Relaxed point defects in PtNiZn2 (P4/mmm)

Each is one defect in a periodic cell, named by the atoms that it adds and removes. Nearby atoms may have rearranged, and its site needn't be the most stable one. Unless it was free, the lattice is the bulk crystal's, which may come from another functional.

One Ni vacancy (Ni15Pt16Zn32), relaxed in r2SCAN:
63
Lattice="5.647 5.647 -6.4621 5.647 -5.647 -6.4621 -5.647 -5.647 -6.4621" pbc="T T T"
Zn 4.253 -4.253 -17.557
Zn 4.253 -4.253 -14.753
Pt 2.839 -5.647 -12.989
Pt 5.647 -2.839 -12.989
Pt 0 -8.486 -12.859
Pt 0 -2.808 -12.859
Pt 2.823 -2.823 -12.924
Pt 0 0 -12.852
Pt 2.808 0 -12.859
Pt 8.486 0 -12.859
Zn -1.441 -7.034 -11.192
Zn 1.441 -7.034 -11.192
Zn -1.441 -4.26 -11.192
Zn 1.441 -4.26 -11.192
Zn 4.246 -4.246 -11.21
Zn 4.26 -1.441 -11.192
Zn 7.034 -1.441 -11.192
Zn 4.26 1.441 -11.192
Zn 7.034 1.441 -11.192
Zn -1.394 -1.394 -11.095
Zn 1.394 -1.394 -11.095
Zn 1.394 1.394 -11.095
Ni 0 -8.37 -9.693
Ni 0 -5.647 -9.693
Ni 2.854 -5.647 -9.693
Ni 0 -2.924 -9.693
Ni 5.647 -2.854 -9.693
Ni 2.836 -2.836 -9.693
Ni 2.924 0 -9.693
Ni 5.647 0 -9.693
Ni 8.37 0 -9.693
Zn -1.394 -1.394 -8.291
Zn 1.394 -1.394 -8.291
Zn 1.394 1.394 -8.291
Zn -1.441 -7.034 -8.194
Zn 1.441 -7.034 -8.194
Zn -1.441 -4.26 -8.194
Zn 1.441 -4.26 -8.194
Zn 4.246 -4.246 -8.177
Zn 4.26 -1.441 -8.194
Zn 7.034 -1.441 -8.194
Zn 4.26 1.441 -8.194
Zn 7.034 1.441 -8.194
Pt 0 -5.647 -6.462
Pt -2.823 -2.823 -6.462
Pt 0 -2.808 -6.527
Pt 2.823 -2.823 -6.462
Pt 0 0 -6.534
Pt 2.808 0 -6.527
Pt 5.647 0 -6.462
Pt 2.823 2.823 -6.462
Zn -1.401 -1.401 -4.747
Zn 1.401 -1.401 -4.747
Zn 1.401 1.401 -4.747
Ni -2.811 -2.811 -3.231
Ni 0 -2.793 -3.231
Ni 2.811 -2.811 -3.231
Ni 0 0 -3.231
Ni 2.793 0 -3.231
Ni 2.811 2.811 -3.231
Zn -1.401 -1.401 -1.715
Zn 1.401 -1.401 -1.715
Zn 1.401 1.401 -1.715
